Relaxed structures: Au(001) on ZrO2(101) (tetragonal zirconia structure)

The metal film is strained to fit the substrate, and the learned potential PET-MAD placed it. DFT then relaxed the substrate's upper half and the film's two nearest planes, with the rest of the film rigid.

The substrate's slab alone (72 O and 36 Zr atoms), relaxed in r2SCAN+rVV10:
108
Lattice="-6.3211 10.7805 0 -6.3211 -10.7805 0 0 0 26.8482" pbc="T T F"
O -7.342 -8.796 5.5
O -7.342 -5.202 5.5
O -7.342 -1.609 5.5
O -1.021 -1.609 5.5
O -7.342 1.985 5.5
O -7.342 5.578 5.5
O -4.515 -7.143 5.751
O -4.515 -3.549 5.751
O -10.836 0.044 5.751
O -4.515 0.044 5.751
O -4.515 3.638 5.751
O -4.515 7.231 5.751
Zr -5.489 -8.908 6.36
Zr -5.489 -5.314 6.36
Zr -5.489 -1.721 6.36
Zr -5.489 1.873 6.36
Zr -5.489 5.466 6.36
Zr -5.489 9.06 6.36
Zr -8.568 -3.668 6.455
Zr -2.247 -3.668 6.455
Zr -8.568 -0.074 6.455
Zr -2.247 -0.074 6.455
Zr -8.568 3.52 6.455
Zr -2.247 3.519 6.455
O -9.403 -5.397 7.049
O -9.403 -1.803 7.049
O -3.082 -1.803 7.049
O -9.403 1.79 7.049
O -3.082 1.79 7.049
O -9.403 5.384 7.049
O -6.687 -7.078 7.276
O -6.687 -3.484 7.276
O -6.687 0.109 7.276
O -0.366 0.109 7.276
O -6.687 3.703 7.276
O -6.687 7.296 7.276
O -5.256 -8.886 8.438
O -5.257 -5.293 8.438
O -11.578 -1.7 8.438
O -5.256 -1.7 8.438
O -5.257 1.894 8.438
O -5.256 5.487 8.438
O -8.82 -3.594 8.737
O -2.499 -3.594 8.737
O -8.82 0 8.737
O -2.499 0 8.737
O -8.82 3.594 8.737
O -2.499 3.594 8.737
Zr -6.514 -7.187 9.327
Zr -3.353 -5.39 9.327
Zr -6.514 -3.594 9.327
Zr -9.674 -1.797 9.327
Zr -3.353 -1.797 9.327
Zr -6.514 0 9.327
Zr -0.193 0 9.327
Zr -9.674 1.797 9.327
Zr -3.353 1.797 9.327
Zr -6.514 3.594 9.327
Zr -3.353 5.39 9.327
Zr -6.514 7.187 9.327
O -7.405 -5.387 9.935
O -7.405 -1.793 9.935
O -1.084 -1.793 9.935
O -7.405 1.8 9.935
O -1.084 1.8 9.935
O -7.405 5.394 9.935
O -4.619 -7.09 10.213
O -4.619 -3.496 10.213
O -10.94 0.097 10.213
O -4.619 0.098 10.213
O -4.619 3.691 10.213
O -4.619 7.285 10.213
O -9.519 -5.284 11.379
O -3.198 -5.284 11.379
O -9.519 -1.69 11.379
O -3.198 -1.69 11.379
O -9.519 1.903 11.379
O -3.198 1.903 11.379
O -6.782 -7.188 11.605
O -6.782 -3.595 11.605
O -6.782 -0.001 11.605
O -0.461 -0.001 11.605
O -6.782 3.593 11.605
O -6.782 7.186 11.605
Zr -7.636 -5.45 12.194
Zr -7.636 -1.856 12.194
Zr -1.315 -1.856 12.194
Zr -7.636 1.737 12.194
Zr -1.315 1.737 12.194
Zr -7.636 5.331 12.194
Zr -4.395 -7.122 12.296
Zr -4.395 -3.528 12.296
Zr -10.716 0.065 12.296
Zr -4.395 0.065 12.296
Zr -4.395 3.659 12.296
Zr -4.395 7.252 12.296
O -5.363 -8.943 12.909
O -5.363 -5.35 12.909
O -5.363 -1.756 12.909
O -5.363 1.837 12.909
O -5.363 5.431 12.909
O -5.363 9.024 12.909
O -8.853 -3.426 13.143
O -2.532 -3.426 13.143
O -8.853 0.167 13.143
O -2.532 0.167 13.143
O -8.853 3.761 13.143
O -2.532 3.761 13.143

The strained film alone (60 Au atoms), relaxed in r2SCAN+rVV10:
60
Lattice="-6.3211 10.7805 0 -6.3211 -10.7805 0 0 0 26.8482" pbc="T T F"
Au -5.739 -6.83 15.556
Au -7.846 -4.674 15.556
Au -3.632 -4.674 15.556
Au -9.953 -2.518 15.556
Au -5.739 -2.518 15.556
Au -1.525 -2.518 15.556
Au -12.06 -0.362 15.556
Au -7.846 -0.362 15.556
Au -3.632 -0.362 15.556
Au -9.953 1.794 15.556
Au -5.739 1.794 15.556
Au -1.525 1.794 15.556
Au -7.846 3.95 15.556
Au -3.632 3.95 15.556
Au -5.739 6.107 15.556
Au -5.737 -8.984 17.429
Au -7.844 -6.828 17.429
Au -5.737 -4.672 17.429
Au -7.844 -2.516 17.429
Au -3.63 -2.516 17.429
Au -9.951 -0.36 17.429
Au -5.737 -0.36 17.429
Au -1.523 -0.36 17.429
Au -7.844 1.796 17.429
Au -3.63 1.796 17.429
Au -9.951 3.953 17.429
Au -5.737 3.953 17.429
Au -7.844 6.109 17.429
Au -3.63 6.109 17.429
Au -5.737 8.265 17.429
Au -5.732 -6.822 19.318
Au -7.839 -4.666 19.318
Au -3.625 -4.666 19.318
Au -9.946 -2.51 19.318
Au -5.732 -2.51 19.318
Au -1.518 -2.51 19.318
Au -12.053 -0.354 19.318
Au -7.839 -0.354 19.318
Au -3.625 -0.354 19.318
Au -9.946 1.802 19.318
Au -5.732 1.802 19.318
Au -1.518 1.802 19.318
Au -7.839 3.958 19.318
Au -3.625 3.958 19.318
Au -5.732 6.114 19.318
Au -5.732 -8.978 21.368
Au -7.839 -6.822 21.368
Au -5.732 -4.666 21.368
Au -7.839 -2.51 21.368
Au -3.625 -2.51 21.368
Au -9.946 -0.354 21.368
Au -5.732 -0.354 21.368
Au -1.518 -0.354 21.368
Au -7.839 1.802 21.368
Au -3.625 1.802 21.368
Au -9.946 3.958 21.368
Au -5.732 3.958 21.368
Au -7.839 6.114 21.368
Au -3.625 6.114 21.368
Au -5.732 8.27 21.368
